Relaxed structures: R-3m RbLaO2(0001) on Fm-3m BaF2(111)

4 cells of RbLaO2(0001) on 3 of BaF2(111), with [11-20] along [1-21]; the film is strained by +1.3% and +1.3% in the plane and −0.8% along its normal. The learned potential PET-MAD placed the film on the substrate, for up to three pairs of terminations. DFT then relaxed up to 6 Å on each side of the interface, with the rest of the substrate held and the rest of the film rigid, and the same atoms of each slab alone.

The interface (18 Ba, 36 F, 12 La, 24 O and 12 Rb atoms), relaxed in r2SCAN+rVV10:
102
Lattice="0 7.5386 0 -6.5286 -3.7693 0 0 0 56" pbc="T T F"
F -4.352 -0.002 7.511
F -2.176 3.768 7.511
F 0 7.537 7.511
Ba -2.179 1.251 8.336
Ba -4.355 5.02 8.336
Ba -0.003 5.02 8.336
F -4.353 2.509 9.244
F -0.001 2.509 9.244
F -2.177 6.278 9.244
F -4.352 -2.511 10.98
F -6.528 1.258 10.98
F -2.175 1.258 10.98
Ba -2.181 -1.257 11.89
Ba -4.357 2.512 11.89
Ba -0.004 2.512 11.89
F -4.352 0 12.791
F 0 0 12.791
F -2.176 3.769 12.791
F -2.176 -1.256 14.568
F -4.352 2.513 14.568
F 0 2.513 14.568
Ba -4.352 0 15.456
Ba 0 0 15.456
Ba -2.176 3.769 15.456
F -4.352 -2.513 16.345
F -2.176 1.256 16.345
F 0 5.026 16.345
F -4.352 0 18.122
F 0 0 18.122
F -2.176 3.769 18.122
Ba -4.352 -2.513 19.01
Ba -2.176 1.256 19.01
Ba 0 5.026 19.01
F -2.176 -1.256 19.899
F -4.352 2.513 19.899
F 0 2.513 19.899
F -4.352 -2.513 21.675
F -2.176 1.256 21.675
F 0 5.026 21.675
Ba -4.344 2.518 22.575
Ba -0.008 2.52 22.575
Ba -2.177 6.271 22.567
F -4.346 0.001 23.482
F -0.006 0.001 23.479
F -2.177 3.767 23.521
F -6.526 -1.24 25.223
F -4.357 2.527 25.223
F -2.176 6.252 25.216
Ba -4.33 0.001 26.097
Ba -0.022 0.001 26.09
Ba -2.178 3.771 26.197
F -2.176 1.252 26.86
F -4.402 -2.51 26.967
F -6.484 1.259 26.972
Rb -5.417 -1.836 29.702
Rb -5.454 1.933 29.701
O -4.297 0.056 31.348
O -4.296 3.831 31.367
O -0.81 1.942 31.575
O -0.811 5.712 31.57
La -3.05 1.943 32.496
La -3.049 5.712 32.503
La -6.343 0.056 32.735
La -6.343 3.828 32.737
O -2.058 0.058 33.746
O -2.055 3.827 33.745
O -5.18 -1.825 33.833
O -5.18 1.941 33.83
Rb -4.153 0.058 35.831
Rb -0.889 1.942 35.831
Rb -4.153 3.827 35.831
Rb -0.889 5.712 35.831
O -6.329 0.058 37.877
O -3.064 1.943 37.877
O -6.329 3.827 37.877
O -3.064 5.712 37.877
La -5.24 -1.827 39.049
La -1.976 0.058 39.049
La -5.24 1.943 39.049
La -1.976 3.827 39.049
O -4.153 0.057 40.22
O -0.888 1.942 40.22
O -4.153 3.827 40.22
O -0.888 5.711 40.22
Rb -6.329 0.058 42.267
Rb -3.065 1.942 42.267
Rb -6.329 3.827 42.267
Rb -3.065 5.712 42.267
O -5.296 -1.832 44.235
O -5.296 1.937 44.235
O -1.908 0.051 44.31
O -1.908 3.82 44.31
La -4.142 0.053 45.361
La -4.142 3.823 45.361
La -0.903 1.938 45.575
La -0.903 5.707 45.575
O -3.136 1.935 46.503
O -3.136 5.705 46.503
O -6.204 0.054 46.691
O -6.204 3.823 46.691
Rb -5.043 -1.828 48.445
Rb -5.043 1.941 48.445

The strained slab of R-3m RbLaO2(0001) alone (12 La, 24 O and 12 Rb atoms), relaxed in r2SCAN+rVV10:
48
Lattice="0 7.5386 0 -6.5286 -3.7693 0 0 0 32" pbc="T T F"
Rb -5.443 -1.824 6.65
Rb -5.443 1.945 6.65
O -4.308 0.061 8.313
O -4.308 3.83 8.313
O -0.809 1.946 8.526
O -0.809 5.715 8.526
La -3.054 1.946 9.453
La -3.054 5.716 9.453
La -6.346 0.061 9.69
La -6.346 3.831 9.69
O -2.063 0.061 10.698
O -2.063 3.83 10.698
O -5.18 -1.823 10.788
O -5.18 1.946 10.788
Rb -4.156 0.061 12.783
Rb -0.891 1.945 12.783
Rb -4.156 3.83 12.783
Rb -0.891 5.714 12.783
O -6.332 0.061 14.83
O -3.067 1.945 14.83
O -6.332 3.83 14.83
O -3.067 5.715 14.83
La -5.243 -1.824 16.002
La -1.979 0.06 16.002
La -5.243 1.945 16.002
La -1.979 3.83 16.002
O -4.156 0.06 17.173
O -0.891 1.945 17.173
O -4.156 3.829 17.173
O -0.891 5.714 17.173
Rb -6.332 0.061 19.22
Rb -3.068 1.945 19.22
Rb -6.332 3.83 19.22
Rb -3.068 5.714 19.22
O -5.299 -1.83 21.187
O -5.299 1.94 21.187
O -1.911 0.054 21.263
O -1.911 3.823 21.263
La -4.145 0.056 22.314
La -4.145 3.825 22.314
La -0.906 1.94 22.528
La -0.906 5.709 22.528
O -3.139 1.938 23.455
O -3.139 5.708 23.455
O -6.207 0.056 23.644
O -6.207 3.826 23.644
Rb -5.046 -1.825 25.398
Rb -5.046 1.944 25.398
